Relaxed structures from a DFT study of Cr on S's site in free-standing monolayer 2H-MoS2

They can include metastable forms and reference structures, such as a clean host or a free molecule. Learned potentials proposed many of the starting structures, and made any amorphous part.

A slab (CrMo36S71, charge +2, net moment 4 μB), relaxed in r2SCAN+rVV10:
108
Lattice="19.0338 0 0 -9.5169 16.4837 0 0 0 19" pbc="T T F"
S 0 1.841 7.581
S 3.18 1.856 7.644
S 15.855 1.856 7.644
S -1.602 4.586 7.644
S 1.603 4.586 7.644
S -7.937 15.56 7.639
S 7.937 15.56 7.639
S 9.517 1.849 7.731
S 6.344 1.851 7.718
S 12.691 1.851 7.718
S 4.765 4.59 7.717
S 7.933 4.591 7.737
S 11.102 4.591 7.737
S 14.27 4.59 7.717
S -3.18 7.328 7.717
S 0 7.338 7.696
S 3.181 7.328 7.717
S 6.349 7.333 7.736
S 9.517 7.334 7.743
S 12.685 7.333 7.736
S -4.765 10.077 7.73
S -1.59 10.079 7.717
S 1.591 10.079 7.717
S 4.766 10.077 7.73
S 7.934 10.078 7.735
S 11.101 10.078 7.735
S -6.354 12.824 7.716
S -3.176 12.826 7.717
S 0.001 12.829 7.718
S 3.177 12.826 7.717
S 6.354 12.824 7.716
S 9.517 12.821 7.715
S -4.754 15.575 7.696
S -1.585 15.582 7.718
S 1.586 15.582 7.718
S 4.755 15.575 7.696
Mo 0 0.048 9.141
Mo -1.548 2.733 9.15
Mo 1.549 2.734 9.149
Mo 3.141 0.027 9.21
Mo 15.894 0.027 9.21
Mo 0.001 5.467 9.212
Mo 6.334 0.015 9.263
Mo 9.517 0.012 9.276
Mo 12.7 0.015 9.263
Mo 4.736 2.756 9.26
Mo 7.924 2.757 9.285
Mo 11.11 2.757 9.285
Mo 14.299 2.756 9.26
Mo -3.161 5.483 9.259
Mo 3.162 5.483 9.259
Mo 6.341 5.5 9.288
Mo 9.517 5.502 9.296
Mo 12.694 5.5 9.288
Mo -4.756 8.243 9.284
Mo -1.586 8.238 9.263
Mo 1.587 8.238 9.263
Mo 4.757 8.243 9.284
Mo 7.931 8.25 9.295
Mo 11.104 8.25 9.295
Mo -6.349 11.002 9.284
Mo -3.175 10.996 9.275
Mo 0 10.993 9.269
Mo 3.176 10.996 9.275
Mo 6.35 11.002 9.284
Mo 9.517 11.002 9.286
Mo -1.59 13.747 9.269
Mo 1.591 13.747 9.269
Mo -7.942 13.764 9.257
Mo -4.769 13.751 9.262
Mo 4.77 13.751 9.262
Mo 7.943 13.764 9.257
S 3.069 1.833 10.769
S 6.317 1.838 10.823
S 9.517 1.838 10.835
S 12.718 1.838 10.823
S 15.966 1.832 10.77
S -1.529 4.502 10.769
S 1.53 4.502 10.768
S 4.739 4.576 10.824
S 7.925 4.583 10.844
S 11.11 4.583 10.845
S 14.296 4.576 10.824
S -3.156 7.311 10.822
S 0.001 7.292 10.796
S 3.157 7.311 10.822
S 6.338 7.331 10.844
S 9.517 7.335 10.849
S 12.697 7.331 10.844
S -4.756 10.083 10.834
S -1.583 10.071 10.821
S 1.584 10.071 10.821
S 4.757 10.083 10.834
S 7.931 10.09 10.843
S 11.104 10.09 10.843
S -3.181 12.837 10.821
S 0 12.829 10.82
S 3.182 12.837 10.821
S -6.357 12.854 10.821
S 6.358 12.854 10.822
S 9.517 12.852 10.822
S -4.795 15.598 10.795
S -1.597 15.58 10.822
S 1.598 15.58 10.822
S 4.796 15.597 10.795
S -7.978 15.669 10.766
S 7.979 15.669 10.766
Cr 0.003 1.794 11.419

A slab (CrMo36S71, charge +2, net moment 2 μB), relaxed in r2SCAN+rVV10:
108
Lattice="19.0338 0 0 -9.5169 16.4837 0 0 0 19" pbc="T T F"
S 0.004 1.836 7.706
S 3.228 1.812 7.722
S 15.798 1.805 7.709
S -1.593 4.628 7.748
S 6.363 1.835 7.805
S 9.516 1.835 7.818
S 12.667 1.834 7.799
S 1.599 4.619 7.753
S 4.772 4.593 7.806
S 7.938 4.589 7.827
S 11.099 4.59 7.827
S 14.264 4.594 7.803
S -3.187 7.327 7.826
S 0.003 7.349 7.807
S 3.189 7.33 7.822
S 6.354 7.337 7.838
S 9.519 7.337 7.845
S 12.684 7.337 7.84
S -4.768 10.074 7.844
S -1.592 10.07 7.831
S 1.593 10.072 7.828
S 4.77 10.076 7.839
S 7.938 10.08 7.848
S -6.358 12.821 7.835
S -3.176 12.81 7.828
S -0.001 12.811 7.825
S 3.175 12.81 7.823
S 6.36 12.821 7.83
S 9.519 12.823 7.837
S 4.745 15.547 7.791
S -7.954 15.563 7.775
S -4.749 15.551 7.799
S -1.583 15.562 7.815
S 1.58 15.561 7.811
S 7.956 15.563 7.77
S 11.1 10.08 7.85
Mo 1.624 2.719 9.214
Mo 17.404 2.715 9.19
Mo 3.159 0.011 9.318
Mo 15.872 0.006 9.309
Mo 0.001 0.073 9.296
Mo 4.76 2.746 9.341
Mo 14.274 2.746 9.333
Mo 0.004 5.492 9.321
Mo 6.343 0.001 9.358
Mo 9.517 -0.001 9.369
Mo 12.69 0.001 9.353
Mo 11.102 2.749 9.372
Mo 7.932 2.75 9.374
Mo 3.175 5.484 9.358
Mo 6.347 5.496 9.381
Mo 9.519 5.499 9.39
Mo 12.69 5.496 9.381
Mo 15.864 5.477 9.357
Mo -1.588 8.231 9.377
Mo 1.593 8.233 9.375
Mo 4.763 8.242 9.391
Mo 7.934 8.249 9.401
Mo 11.103 8.247 9.403
Mo 14.274 8.239 9.395
Mo -6.35 10.998 9.4
Mo -3.175 10.985 9.39
Mo 0.001 10.981 9.382
Mo 3.177 10.987 9.386
Mo 6.351 10.998 9.396
Mo 9.518 11.002 9.404
Mo -4.763 13.739 9.374
Mo -1.588 13.734 9.375
Mo 1.588 13.733 9.372
Mo 4.764 13.738 9.369
Mo -7.942 13.763 9.381
Mo 7.942 13.763 9.377
S 15.914 1.82 10.848
S 3.12 1.823 10.862
S 6.33 1.831 10.913
S 9.518 1.829 10.926
S 12.706 1.83 10.908
S -1.53 4.488 10.878
S 1.547 4.491 10.878
S 4.753 4.563 10.913
S 7.929 4.575 10.936
S 11.108 4.573 10.936
S 14.284 4.557 10.912
S -3.164 7.297 10.93
S 0.004 7.298 10.911
S 3.169 7.304 10.929
S 6.343 7.321 10.946
S 12.693 7.319 10.949
S -4.758 10.074 10.949
S -1.584 10.061 10.937
S 1.588 10.063 10.935
S 4.76 10.077 10.945
S -6.353 12.849 10.938
S -3.175 12.827 10.933
S 0.001 12.82 10.929
S 3.177 12.827 10.929
S 6.353 12.85 10.934
S 9.516 12.852 10.943
S -4.78 15.586 10.901
S -1.592 15.572 10.921
S 1.594 15.571 10.918
S 4.78 15.585 10.894
S -7.965 15.668 10.884
S 7.962 15.668 10.88
S 9.517 7.325 10.953
S 7.93 10.084 10.955
S 11.104 10.083 10.957
Cr -0.054 2.441 11.294

A slab (CrMo36S71, charge +2, net moment 4 μB), relaxed in r2SCAN+rVV10:
108
Lattice="19.0338 0 0 -9.5169 16.4837 0 0 0 19" pbc="T T F"
S -0.002 1.831 7.58
S 3.185 1.843 7.636
S 15.857 1.848 7.647
S -1.604 4.574 7.647
S 1.602 4.584 7.636
S -7.94 15.551 7.642
S 7.938 15.554 7.642
S 6.344 1.842 7.716
S 9.517 1.84 7.73
S 12.691 1.842 7.717
S 4.766 4.582 7.714
S 7.933 4.583 7.735
S 11.102 4.583 7.736
S 14.269 4.582 7.717
S -3.182 7.318 7.718
S -0.002 7.33 7.695
S 3.181 7.321 7.714
S 6.349 7.325 7.735
S 9.517 7.326 7.743
S 12.685 7.325 7.737
S -4.767 10.068 7.731
S -1.592 10.071 7.717
S 1.59 10.071 7.716
S 4.766 10.069 7.729
S 7.934 10.069 7.736
S 11.1 10.069 7.737
S -6.356 12.815 7.718
S -3.178 12.817 7.718
S -0.001 12.82 7.718
S 3.176 12.818 7.716
S 6.354 12.816 7.716
S 9.517 12.812 7.716
S -4.755 15.564 7.695
S -1.586 15.573 7.717
S 1.586 15.573 7.717
S 4.755 15.566 7.695
Mo 0.001 0.042 9.146
Mo 1.554 2.728 9.135
Mo 3.141 0.017 9.208
Mo 15.892 0.018 9.212
Mo -1.545 2.723 9.156
Mo -0.001 5.459 9.209
Mo 6.334 0.006 9.262
Mo 9.517 0.003 9.275
Mo 12.7 0.006 9.263
Mo 4.736 2.748 9.256
Mo 7.924 2.749 9.284
Mo 11.11 2.749 9.284
Mo 14.298 2.748 9.259
Mo -3.162 5.474 9.26
Mo 3.161 5.475 9.255
Mo 6.34 5.492 9.286
Mo 9.517 5.494 9.295
Mo 12.694 5.492 9.288
Mo -1.587 8.23 9.263
Mo 1.586 8.229 9.261
Mo 4.757 8.235 9.283
Mo 7.93 8.242 9.295
Mo 11.103 8.241 9.296
Mo 14.277 8.235 9.285
Mo -3.176 10.987 9.276
Mo 0 10.984 9.268
Mo 3.175 10.987 9.274
Mo 6.349 10.994 9.283
Mo 9.517 10.994 9.287
Mo 12.684 10.994 9.285
Mo -4.77 13.742 9.263
Mo -1.591 13.739 9.269
Mo 1.59 13.738 9.268
Mo 4.769 13.742 9.262
Mo -7.943 13.755 9.26
Mo 7.942 13.755 9.257
S 3.065 1.825 10.765
S 6.316 1.83 10.821
S 9.517 1.829 10.834
S 12.717 1.829 10.822
S 15.962 1.824 10.769
S -1.528 4.494 10.77
S 1.529 4.491 10.763
S 4.737 4.567 10.821
S 7.923 4.574 10.843
S 11.109 4.574 10.844
S 14.295 4.566 10.825
S -3.157 7.303 10.823
S 0 7.283 10.794
S 3.157 7.302 10.82
S 6.337 7.322 10.843
S 9.516 7.326 10.85
S 12.696 7.322 10.845
S -4.757 10.074 10.835
S -1.584 10.062 10.821
S 1.584 10.061 10.82
S 4.756 10.074 10.833
S 7.929 10.081 10.843
S 11.103 10.081 10.845
S -6.358 12.846 10.823
S -3.181 12.828 10.821
S 0 12.82 10.82
S 3.181 12.828 10.82
S 6.357 12.846 10.821
S 9.515 12.843 10.824
S -4.796 15.589 10.794
S -1.598 15.572 10.821
S 1.597 15.571 10.821
S 4.795 15.588 10.795
S -7.977 15.664 10.769
S 7.977 15.659 10.766
Cr 0.104 1.825 11.42

A slab (CrMo36S71, charge +1, net moment 5 μB), relaxed in r2SCAN+rVV10:
108
Lattice="19.0338 0 0 -9.5169 16.4837 0 0 0 19" pbc="T T F"
S -0.001 1.831 7.598
S 3.188 1.843 7.656
S 6.346 1.841 7.734
S 9.517 1.838 7.746
S 12.689 1.841 7.734
S 15.852 1.846 7.663
S -1.605 4.579 7.662
S 1.603 4.585 7.656
S 4.767 4.583 7.732
S 14.268 4.583 7.734
S -3.182 7.321 7.734
S -0.001 7.333 7.714
S 3.182 7.322 7.733
S -4.765 10.069 7.747
S -1.591 10.072 7.735
S 1.59 10.072 7.734
S 4.765 10.069 7.746
S -6.354 12.814 7.735
S -3.176 12.817 7.735
S 0 12.82 7.735
S 3.175 12.817 7.734
S 6.353 12.815 7.733
S 9.517 12.811 7.734
S -7.938 15.55 7.661
S -4.752 15.563 7.714
S -1.585 15.571 7.734
S 1.585 15.572 7.734
S 4.753 15.564 7.714
S 7.938 15.552 7.661
S 7.933 4.582 7.751
S 11.101 4.582 7.751
S 6.349 7.326 7.751
S 9.517 7.326 7.757
S 12.685 7.326 7.752
S 7.933 10.069 7.751
S 11.101 10.069 7.752
Mo 0.001 0.04 9.164
Mo 3.142 0.017 9.229
Mo 15.891 0.017 9.23
Mo -1.549 2.726 9.168
Mo 1.555 2.729 9.154
Mo -0.001 5.459 9.229
Mo 6.336 0.006 9.282
Mo 9.517 0.002 9.294
Mo 12.698 0.005 9.282
Mo 4.738 2.748 9.276
Mo 7.925 2.748 9.302
Mo 11.109 2.748 9.302
Mo 14.296 2.748 9.277
Mo -3.163 5.475 9.278
Mo 3.162 5.476 9.275
Mo 6.342 5.492 9.304
Mo 9.517 5.494 9.312
Mo 12.692 5.492 9.305
Mo -1.587 8.231 9.283
Mo 1.587 8.231 9.282
Mo 4.757 8.236 9.302
Mo 7.931 8.241 9.312
Mo 11.103 8.241 9.313
Mo 14.277 8.235 9.303
Mo -3.175 10.987 9.295
Mo 0 10.985 9.289
Mo 3.175 10.987 9.294
Mo 6.349 10.993 9.302
Mo 9.517 10.992 9.305
Mo 12.685 10.993 9.304
Mo -4.768 13.74 9.283
Mo -1.59 13.738 9.29
Mo 1.59 13.738 9.289
Mo 4.768 13.741 9.282
Mo -7.942 13.754 9.278
Mo 7.942 13.754 9.277
S 3.068 1.826 10.785
S 6.318 1.83 10.843
S 12.715 1.83 10.843
S 15.961 1.825 10.787
S -1.53 4.494 10.788
S 1.53 4.491 10.784
S 4.74 4.568 10.842
S 14.293 4.568 10.844
S -3.158 7.304 10.844
S 0 7.284 10.815
S 3.158 7.303 10.842
S -1.584 10.062 10.844
S 1.584 10.062 10.843
S -6.357 12.843 10.845
S -3.18 12.827 10.844
S 0 12.82 10.844
S 3.18 12.827 10.843
S 6.356 12.843 10.843
S 9.516 12.841 10.844
S -4.794 15.588 10.815
S -1.596 15.571 10.844
S 1.596 15.571 10.843
S 4.794 15.588 10.815
S -7.977 15.66 10.788
S 7.977 15.657 10.786
S 9.517 1.829 10.856
S 7.925 4.575 10.864
S 11.108 4.574 10.864
S 6.338 7.323 10.864
S 9.517 7.325 10.87
S 12.695 7.322 10.865
S -4.757 10.074 10.857
S 4.757 10.074 10.855
S 7.93 10.08 10.864
S 11.103 10.079 10.865
Cr 0.069 1.844 11.402

A slab (CrMo36S71, net moment 4 μB), relaxed in r2SCAN+rVV10:
108
Lattice="19.0338 0 0 -9.5169 16.4837 0 0 0 19" pbc="T T F"
S 0.001 1.836 7.677
S 3.227 1.811 7.706
S 15.811 1.815 7.71
S -1.598 4.606 7.73
S 1.597 4.613 7.725
S 6.364 1.831 7.798
S 9.518 1.832 7.817
S 12.673 1.831 7.8
S 4.77 4.588 7.799
S 7.937 4.585 7.824
S 11.099 4.585 7.825
S 14.265 4.587 7.802
S -3.182 7.327 7.817
S -0.001 7.338 7.798
S 3.183 7.329 7.815
S 6.351 7.334 7.832
S 9.518 7.334 7.839
S 12.685 7.333 7.834
S -4.765 10.074 7.836
S -1.59 10.072 7.824
S 1.59 10.072 7.824
S 4.766 10.074 7.835
S 7.935 10.079 7.841
S 11.1 10.079 7.842
S -6.355 12.821 7.824
S -3.172 12.811 7.821
S 0 12.812 7.822
S 3.172 12.811 7.82
S 6.355 12.82 7.823
S 9.517 12.824 7.827
S -7.947 15.565 7.761
S -4.743 15.55 7.79
S -1.58 15.56 7.811
S 1.58 15.56 7.811
S 4.743 15.551 7.789
S 7.946 15.564 7.759
Mo 1.615 2.72 9.194
Mo 17.425 2.712 9.203
Mo 3.165 0.011 9.306
Mo 15.869 0.011 9.307
Mo -0.005 0.075 9.278
Mo 4.756 2.741 9.332
Mo 14.28 2.74 9.335
Mo 0 5.468 9.307
Mo 3.167 5.478 9.345
Mo 15.869 5.476 9.348
Mo 6.345 0 9.355
Mo 12.689 -0.001 9.355
Mo 7.931 2.746 9.371
Mo 11.105 2.746 9.372
Mo 6.344 5.493 9.376
Mo 9.518 5.496 9.387
Mo 12.691 5.493 9.378
Mo -4.757 8.237 9.388
Mo -1.587 8.231 9.369
Mo 1.587 8.231 9.368
Mo 4.758 8.238 9.386
Mo 7.931 8.246 9.396
Mo 11.103 8.246 9.397
Mo -6.349 10.998 9.392
Mo -3.173 10.986 9.385
Mo 0 10.982 9.38
Mo 3.173 10.986 9.383
Mo 6.349 10.998 9.391
Mo 9.517 11.002 9.395
Mo -4.762 13.739 9.368
Mo -1.587 13.733 9.374
Mo 1.587 13.733 9.374
Mo 4.762 13.738 9.367
Mo -7.941 13.765 9.368
Mo 7.94 13.764 9.367
Mo 0 16.481 9.37
S 3.101 1.826 10.849
S 6.325 1.829 10.91
S 9.517 1.827 10.927
S 12.71 1.829 10.911
S 15.934 1.824 10.853
S -1.535 4.464 10.855
S 1.537 4.467 10.852
S 4.743 4.559 10.905
S 7.926 4.572 10.934
S 11.109 4.572 10.935
S 14.292 4.559 10.908
S -3.159 7.295 10.925
S 0 7.281 10.899
S 3.16 7.295 10.922
S 6.339 7.319 10.942
S 9.517 7.325 10.95
S 12.695 7.319 10.944
S -4.757 10.074 10.944
S -1.584 10.059 10.934
S 1.585 10.059 10.933
S 4.758 10.074 10.942
S -3.177 12.826 10.931
S 0 12.819 10.931
S 3.177 12.826 10.93
S -6.355 12.851 10.932
S 6.354 12.85 10.931
S 9.517 12.855 10.935
S -4.781 15.587 10.895
S -1.593 15.571 10.922
S 1.593 15.57 10.922
S 4.781 15.586 10.895
S -7.967 15.674 10.873
S 7.963 15.671 10.875
S 7.93 10.083 10.951
S 11.103 10.084 10.952
Cr 0.024 2.17 11.323

A slab (CrMo36S71, net moment 6 μB), relaxed in r2SCAN+rVV10:
108
Lattice="19.0338 0 0 -9.5169 16.4837 0 0 0 19" pbc="T T F"
S -0.009 1.838 7.578
S 3.2 1.834 7.631
S 15.831 1.83 7.627
S -1.6 4.605 7.628
S 1.591 4.587 7.642
S -7.92 15.545 7.634
S 7.928 15.561 7.642
S 6.349 1.837 7.704
S 9.515 1.834 7.713
S 12.68 1.834 7.698
S 4.761 4.58 7.708
S 7.929 4.58 7.719
S 11.097 4.581 7.714
S 14.265 4.584 7.693
S -3.18 7.332 7.698
S 0 7.335 7.69
S 3.177 7.32 7.71
S 6.344 7.326 7.722
S 9.513 7.328 7.722
S 12.684 7.33 7.714
S -4.763 10.074 7.714
S -1.587 10.075 7.706
S 1.59 10.073 7.71
S 4.763 10.071 7.721
S 7.931 10.074 7.722
S 11.1 10.075 7.72
S -6.348 12.815 7.706
S -3.17 12.816 7.705
S 0.002 12.818 7.708
S 3.175 12.816 7.709
S 6.352 12.82 7.709
S 9.518 12.819 7.708
S -4.742 15.558 7.685
S -1.581 15.567 7.705
S 1.584 15.567 7.706
S 4.75 15.562 7.689
Mo 0.033 0.036 9.13
Mo 1.576 2.702 9.128
Mo 17.443 2.745 9.118
Mo 3.16 0.009 9.207
Mo 15.878 0.016 9.21
Mo 4.746 2.742 9.249
Mo 14.285 2.746 9.235
Mo -3.167 5.486 9.235
Mo -0.006 5.472 9.211
Mo -7.933 13.752 9.25
Mo 6.344 0.002 9.254
Mo 9.518 -0.001 9.264
Mo 12.693 0.003 9.253
Mo 7.926 2.746 9.27
Mo 11.105 2.747 9.266
Mo 3.159 5.474 9.25
Mo 6.34 5.491 9.273
Mo 9.515 5.494 9.275
Mo 12.69 5.494 9.263
Mo -4.758 8.24 9.267
Mo -1.587 8.236 9.254
Mo 1.584 8.234 9.258
Mo 4.754 8.236 9.275
Mo 7.929 8.243 9.279
Mo 11.102 8.244 9.276
Mo -6.346 10.994 9.271
Mo -3.172 10.988 9.265
Mo 0.001 10.986 9.264
Mo 3.173 10.988 9.27
Mo 6.348 10.996 9.275
Mo 9.517 10.996 9.274
Mo -4.761 13.737 9.254
Mo -1.586 13.736 9.262
Mo 1.589 13.736 9.263
Mo 4.764 13.741 9.258
Mo 7.943 13.759 9.25
S 3.084 1.811 10.782
S 6.325 1.827 10.815
S 9.519 1.829 10.822
S 12.711 1.832 10.809
S 15.943 1.837 10.756
S -1.553 4.502 10.754
S 1.529 4.479 10.753
S 4.739 4.565 10.813
S 7.926 4.574 10.83
S 11.109 4.576 10.825
S 14.291 4.569 10.8
S -3.163 7.306 10.809
S -0.003 7.292 10.792
S 3.155 7.302 10.817
S 6.338 7.322 10.832
S 9.517 7.326 10.833
S 12.694 7.322 10.825
S -4.756 10.073 10.823
S -1.585 10.064 10.817
S 1.584 10.064 10.819
S 4.757 10.074 10.828
S 7.931 10.081 10.833
S 11.104 10.08 10.83
S -6.352 12.841 10.815
S -3.176 12.824 10.816
S 0.001 12.82 10.818
S 3.179 12.827 10.819
S 6.357 12.848 10.817
S 9.519 12.845 10.815
S -4.779 15.58 10.789
S -1.591 15.569 10.816
S 1.595 15.571 10.816
S 4.787 15.586 10.791
S -7.957 15.659 10.781
S 7.987 15.668 10.753
Cr 0.398 1.597 11.422

A slab (CrMo36S71, charge +1, net moment 5 μB), relaxed in HSE06:
108
Lattice="18.902 0 0 -9.451 16.3696 0 0 0 19" pbc="T T F"
S 0 1.818 7.581
S 3.159 1.835 7.632
S 15.747 1.837 7.634
S -1.594 4.542 7.634
S 1.593 4.545 7.631
S -7.888 15.446 7.634
S 7.889 15.446 7.634
S 6.301 1.829 7.697
S 9.451 1.826 7.707
S 12.602 1.829 7.696
S 4.733 4.551 7.698
S 7.878 4.551 7.713
S 11.024 4.551 7.713
S 14.169 4.551 7.698
S -3.159 7.27 7.697
S 0 7.28 7.678
S 3.16 7.27 7.697
S 6.305 7.275 7.713
S 9.451 7.275 7.719
S 12.597 7.275 7.713
S -4.732 10 7.708
S -1.579 10.002 7.695
S 1.579 10.002 7.695
S 4.732 10 7.707
S 7.879 10 7.713
S 11.024 10 7.714
S -6.31 12.726 7.698
S -3.154 12.729 7.696
S 0 12.732 7.696
S 3.154 12.729 7.695
S 6.31 12.727 7.697
S 9.452 12.723 7.699
S -4.722 15.457 7.679
S -1.575 15.464 7.696
S 1.574 15.464 7.695
S 4.722 15.458 7.678
Mo 0 0.039 9.136
Mo -1.54 2.707 9.138
Mo 1.543 2.71 9.131
Mo 3.121 0.017 9.191
Mo 6.292 0.006 9.237
Mo 9.451 0.002 9.247
Mo 12.61 0.005 9.236
Mo 15.781 0.017 9.191
Mo 4.707 2.73 9.235
Mo 14.196 2.73 9.234
Mo -0.001 5.423 9.19
Mo 3.142 5.439 9.234
Mo 15.76 5.439 9.235
Mo -1.576 8.174 9.236
Mo 1.576 8.174 9.236
Mo -3.152 10.911 9.248
Mo 0 10.909 9.242
Mo 3.153 10.912 9.247
Mo -4.735 13.645 9.238
Mo -1.579 13.643 9.242
Mo 1.579 13.643 9.242
Mo 4.735 13.646 9.236
Mo 7.887 13.657 9.235
Mo 11.015 13.657 9.236
Mo 7.871 2.73 9.256
Mo 11.032 2.73 9.256
Mo 6.298 5.455 9.259
Mo 9.451 5.456 9.265
Mo 12.604 5.455 9.259
Mo 4.724 8.179 9.256
Mo 7.876 8.185 9.266
Mo 11.026 8.185 9.266
Mo 14.178 8.179 9.256
Mo 6.305 10.917 9.256
Mo 9.451 10.916 9.26
Mo 12.597 10.917 9.257
S 3.061 1.812 10.741
S 15.84 1.812 10.741
S -1.524 4.474 10.742
S 1.524 4.473 10.74
S -7.914 15.542 10.743
S 7.914 15.54 10.741
S 6.279 1.817 10.791
S 9.452 1.816 10.8
S 12.624 1.817 10.79
S 4.71 4.539 10.793
S 7.871 4.543 10.81
S 11.031 4.543 10.809
S 14.191 4.538 10.793
S 0 7.238 10.763
S -3.138 7.257 10.791
S 3.138 7.257 10.79
S 6.295 7.273 10.81
S 9.451 7.275 10.815
S 12.607 7.273 10.81
S -4.723 10.004 10.801
S -1.573 9.994 10.788
S 1.573 9.994 10.788
S 4.723 10.005 10.8
S 7.875 10.009 10.81
S 11.027 10.009 10.81
S -3.157 12.738 10.789
S 0 12.732 10.788
S 3.157 12.738 10.788
S 9.451 12.748 10.794
S -6.31 12.752 10.791
S 6.31 12.752 10.79
S -4.758 15.478 10.764
S -1.584 15.463 10.789
S 1.584 15.463 10.788
S 4.757 15.478 10.763
Cr 0.041 1.822 11.419

A slab (CrMo36S71, net moment 4 μB), relaxed in HSE06:
108
Lattice="18.902 0 0 -9.451 16.3696 0 0 0 19" pbc="T T F"
S 0 1.825 7.654
S 3.198 1.806 7.679
S 15.708 1.808 7.683
S -1.586 4.572 7.701
S 1.585 4.578 7.697
S -7.893 15.456 7.725
S 7.892 15.455 7.724
S 6.317 1.82 7.762
S 9.452 1.82 7.779
S 12.587 1.82 7.764
S 4.736 4.556 7.764
S 7.881 4.553 7.785
S 11.023 4.553 7.786
S 14.167 4.555 7.767
S -3.16 7.277 7.778
S -0.001 7.289 7.761
S 3.16 7.279 7.776
S 6.306 7.283 7.792
S 9.452 7.283 7.799
S 12.597 7.282 7.794
S -4.732 10.004 7.795
S -1.579 10.004 7.784
S 1.579 10.004 7.783
S 4.733 10.005 7.794
S 7.88 10.008 7.8
S 11.023 10.008 7.801
S -6.311 12.732 7.784
S -3.151 12.724 7.781
S 0 12.726 7.781
S 3.151 12.724 7.78
S 6.311 12.732 7.784
S 9.451 12.733 7.788
S -4.712 15.446 7.753
S 4.712 15.446 7.753
S -1.57 15.454 7.772
S 1.57 15.454 7.772
Mo -0.003 0.065 9.235
Mo 1.599 2.702 9.167
Mo 17.307 2.695 9.175
Mo 3.141 0.011 9.265
Mo 6.301 0.001 9.309
Mo 12.602 0.001 9.31
Mo 15.761 0.011 9.265
Mo 4.723 2.723 9.292
Mo 7.876 2.727 9.325
Mo 11.027 2.727 9.326
Mo 14.181 2.723 9.294
Mo 0 5.436 9.267
Mo 3.146 5.442 9.301
Mo 15.757 5.441 9.304
Mo 6.3 5.456 9.329
Mo 9.451 5.458 9.339
Mo 12.602 5.455 9.331
Mo -4.724 8.182 9.339
Mo -1.576 8.177 9.321
Mo 1.576 8.177 9.32
Mo 4.725 8.182 9.338
Mo 7.876 8.189 9.347
Mo 11.026 8.189 9.348
Mo -6.305 10.922 9.343
Mo -3.151 10.912 9.335
Mo 0 10.908 9.331
Mo 3.151 10.912 9.334
Mo 6.305 10.922 9.342
Mo 9.451 10.924 9.347
Mo -4.729 13.644 9.32
Mo -1.576 13.64 9.326
Mo 1.576 13.64 9.326
Mo 4.729 13.644 9.32
Mo -7.886 13.666 9.321
Mo 7.886 13.666 9.321
Mo 0 16.368 9.323
S 3.086 1.813 10.805
S 15.817 1.81 10.809
S -1.531 4.451 10.805
S 1.532 4.452 10.803
S 0 7.238 10.846
S -4.747 15.478 10.841
S 4.747 15.477 10.841
S -7.908 15.557 10.822
S 7.905 15.555 10.823
S 6.283 1.817 10.858
S 9.451 1.815 10.873
S 12.619 1.816 10.859
S 4.712 4.53 10.854
S 7.871 4.541 10.88
S 11.031 4.541 10.881
S 14.191 4.53 10.856
S -3.138 7.249 10.869
S 3.139 7.25 10.867
S 6.296 7.269 10.886
S 9.451 7.274 10.893
S 12.607 7.269 10.888
S -4.724 10.005 10.886
S -1.573 9.993 10.877
S 1.574 9.992 10.876
S 4.724 10.005 10.885
S 7.875 10.013 10.894
S 11.027 10.013 10.895
S -3.155 12.738 10.875
S 0 12.731 10.874
S 3.155 12.738 10.874
S -6.31 12.76 10.876
S 6.309 12.759 10.875
S 9.451 12.762 10.88
S -1.582 15.463 10.867
S 1.582 15.463 10.867
Cr 0.019 2.088 11.346
